Relaxed surfaces of DyCu5Ga7 (Imm2)

Miller indices refer to the conventional cell with roughly a = 5.2 Å, b = 8.9 Å, c = 8.6 Å. A slab's termination, or an adsorbate's site, needn't be the most stable one. Unless it was free, the lattice is the bulk crystal's, which may come from another functional.

A (001) slab (15 Cu, 3 Dy and 21 Ga atoms), relaxed in r2SCAN with the first 13 atoms held:
39
Lattice="5.1764 0 0 0 8.693 0 0 0 26.8336" pbc="T T F"
Ga 2.588 4.347 11.914
Ga 2.588 0 12.556
Cu 1.307 2.161 12.712
Cu 3.87 2.161 12.712
Cu 1.307 6.532 12.712
Cu 3.87 6.532 12.712
Cu 0 4.347 12.888
Ga 0 0 13.59
Ga 0 2.619 14.779
Ga 0 6.074 14.779
Ga 2.588 1.346 14.919
Dy 2.588 4.347 14.857
Ga 2.588 7.347 14.919
Ga 0 0 7.8
Ga 0 4.347 8.16
Ga 2.588 4.347 8.198
Cu 1.252 2.15 8.453
Cu 3.924 2.15 8.453
Cu 1.252 6.543 8.453
Cu 3.924 6.543 8.453
Cu 2.588 0 8.749
Ga 2.588 1.913 10.498
Ga 2.588 6.78 10.498
Ga 0 3.05 10.629
Ga 0 5.643 10.629
Dy 0 0 10.672
Ga 0 0 16.161
Ga 0 4.347 16.839
Cu 1.288 2.188 16.955
Cu 3.889 2.188 16.955
Cu 1.288 6.505 16.955
Cu 3.889 6.505 16.955
Cu 2.588 0 17.204
Ga 2.588 4.347 18.001
Dy 0 0 19.038
Ga 2.588 1.834 19.158
Ga 2.588 6.859 19.158
Ga 0 3.038 19.322
Ga 0 5.655 19.322

A (001) slab (15 Cu, 3 Dy and 21 Ga atoms), relaxed in r2SCAN with the first 13 atoms held:
39
Lattice="5.1764 0 0 0 8.693 0 0 0 26.8846" pbc="T T F"
Ga 2.588 1.727 11.914
Ga 2.588 6.966 11.914
Dy 0 0 11.993
Ga 0 3 12.055
Ga 0 5.693 12.055
Ga 2.588 4.347 13.294
Ga 2.588 0 13.936
Cu 1.307 2.161 14.092
Cu 3.87 2.161 14.092
Cu 1.307 6.532 14.092
Cu 3.87 6.532 14.092
Cu 0 4.347 14.268
Ga 0 0 14.97
Ga 0 2.355 7.487
Ga 0 6.338 7.487
Ga 2.588 1.266 7.705
Ga 2.588 7.427 7.705
Dy 2.588 4.347 7.771
Ga 0 0 8.977
Ga 0 4.347 9.465
Cu 1.276 2.186 9.853
Cu 3.901 2.186 9.853
Cu 1.276 6.507 9.853
Cu 3.901 6.507 9.853
Cu 2.588 0 10.091
Ga 2.588 4.347 10.717
Dy 2.588 4.347 16.122
Ga 0 2.53 16.224
Ga 0 6.163 16.224
Ga 2.588 1.335 16.316
Ga 2.588 7.358 16.316
Cu 1.314 2.237 18.349
Cu 3.862 2.237 18.349
Cu 1.314 6.456 18.349
Cu 3.862 6.456 18.349
Cu 2.588 0 18.426
Ga 0 0 18.591
Ga 0 4.347 18.648
Ga 2.588 4.347 19.155

A (010) slab (15 Cu, 3 Dy and 21 Ga atoms), relaxed in r2SCAN with the first 13 atoms held:
39
Lattice="5.1764 0 0 0 8.4888 0 0 0 27.0331" pbc="T T F"
Ga 2.588 4.185 12.017
Ga 2.588 0.081 12.397
Cu 1.307 6.392 12.831
Cu 3.87 6.392 12.831
Cu 1.282 2.148 12.856
Cu 3.895 2.148 12.856
Ga 0 4.326 13.289
Ga 0 8.43 13.67
Ga 2.588 1.27 15.017
Ga 0 2.304 15.017
Dy 2.588 4.247 15.017
Cu 0 6.216 15.017
Ga 2.588 7.19 15.017
Ga 0 0.075 7.751
Ga 0 4.313 8.216
Ga 2.588 4.279 8.371
Cu 1.256 6.476 8.532
Cu 3.921 6.476 8.532
Cu 1.249 2.155 8.562
Cu 3.928 2.155 8.562
Ga 2.588 0.102 8.724
Ga 2.588 6.492 10.629
Cu 2.588 1.995 10.674
Ga 0 2.98 10.715
Ga 0 5.53 10.703
Dy 0 0.037 10.757
Ga 0 8.42 16.347
Ga 0 4.326 16.859
Cu 1.286 2.153 17.14
Cu 3.891 2.153 17.14
Cu 1.319 6.394 17.195
Cu 3.857 6.394 17.195
Ga 2.588 0.049 17.722
Ga 2.588 4.27 18.172
Cu 2.588 2.047 19.249
Dy 0 8.464 19.282
Ga 0 2.938 19.436
Ga 0 5.478 19.484
Ga 2.588 6.605 19.585

A (110) slab (15 Cu, 3 Dy and 21 Ga atoms), relaxed in r2SCAN with the first 15 atoms held:
39
Lattice="6.6035 0 0 -1.1473 6.503 0 0 0 28.4878" pbc="T T F"
Ga 2.371 3.445 11.923
Ga -0.016 0.091 12.118
Cu 2.293 1.043 12.806
Cu 0.229 2.545 12.811
Ga 4.807 4.04 12.806
Cu 2.983 5.774 12.802
Ga 0.609 5.107 13.495
Ga 4.645 1.537 13.69
Cu 3.106 0.131 15.047
Ga 0.652 1.148 15.03
Dy 2.544 3.402 15.03
Cu 5.828 3.388 15.013
Ga 4.458 5.683 15.03
Ga 0.342 5.147 16.37
Ga 4.558 1.793 16.565
Ga 0.721 5.023 8.025
Ga 0.203 2.422 8.248
Cu 2.239 0.898 8.559
Cu 5.036 4.069 8.561
Cu 2.971 5.753 8.621
Ga 2.728 3.272 8.673
Ga 5.297 6.5 8.874
Dy 4.555 1.692 10.543
Cu 1.168 1.707 10.613
Ga -0.073 3.956 10.597
Cu 4.025 4.939 10.668
Ga 1.463 5.969 10.689
Cu 2.152 1.006 17.2
Cu 0.314 2.761 17.243
Cu 4.792 4.222 17.201
Ga 2.764 5.727 17.313
Ga 6.332 0.313 17.834
Ga 2.674 3.206 18.336
Dy 0.466 5.148 19.395
Cu 3.907 5.056 19.436
Cu 1.1 1.75 19.456
Ga 5.267 2.837 19.477
Ga 3.497 0.854 19.704
Ga 5.979 0.477 20.571

A (101) slab (15 Cu, 3 Dy and 21 Ga atoms), relaxed in r2SCAN with the first 15 atoms held:
39
Lattice="6.6035 0 0 0.8816 6.5443 0 0 0 28.2643" pbc="T T F"
Ga 1.534 1.341 11.755
Ga 5.689 4.974 12.089
Ga 5.44 0.771 13.32
Dy 3.425 2.995 13.287
Cu 6.709 2.996 13.265
Ga 1.491 5.288 13.32
Cu 3.865 6.249 13.265
Cu 1.145 1.002 14.472
Ga 5.339 4.668 14.838
Ga 3.498 0.764 15.456
Cu 5.685 2.1 15.496
Ga 1.224 3.364 15.456
Cu 2.841 5.354 15.496
Ga 6.99 6.112 16.175
Ga 3.66 3.2 16.509
Ga 0.113 0.098 7.768
Ga 2.616 0.518 8.771
Ga 0.863 2.524 8.771
Cu 4.98 1.381 8.88
Cu 2.034 4.751 8.88
Dy 5.447 4.762 8.934
Cu 3.157 2.76 10.048
Ga 7.357 6.432 10.465
Ga 5.543 2.51 10.991
Ga 3.228 5.158 10.991
Cu 3.952 0.589 11.114
Cu 1.112 3.838 11.114
Cu 4.733 1.247 17.646
Cu 1.868 4.524 17.646
Ga 6.073 3.562 17.683
Ga 4.341 5.543 17.683
Dy 1.41 1.233 17.778
Cu 6.819 5.962 18.994
Ga 3.228 2.822 19.619
Cu 3.694 0.388 19.771
Cu 0.878 3.609 19.771
Ga 5.792 1.822 19.928
Ga 2.579 5.497 19.928
Ga 5.175 4.525 20.273
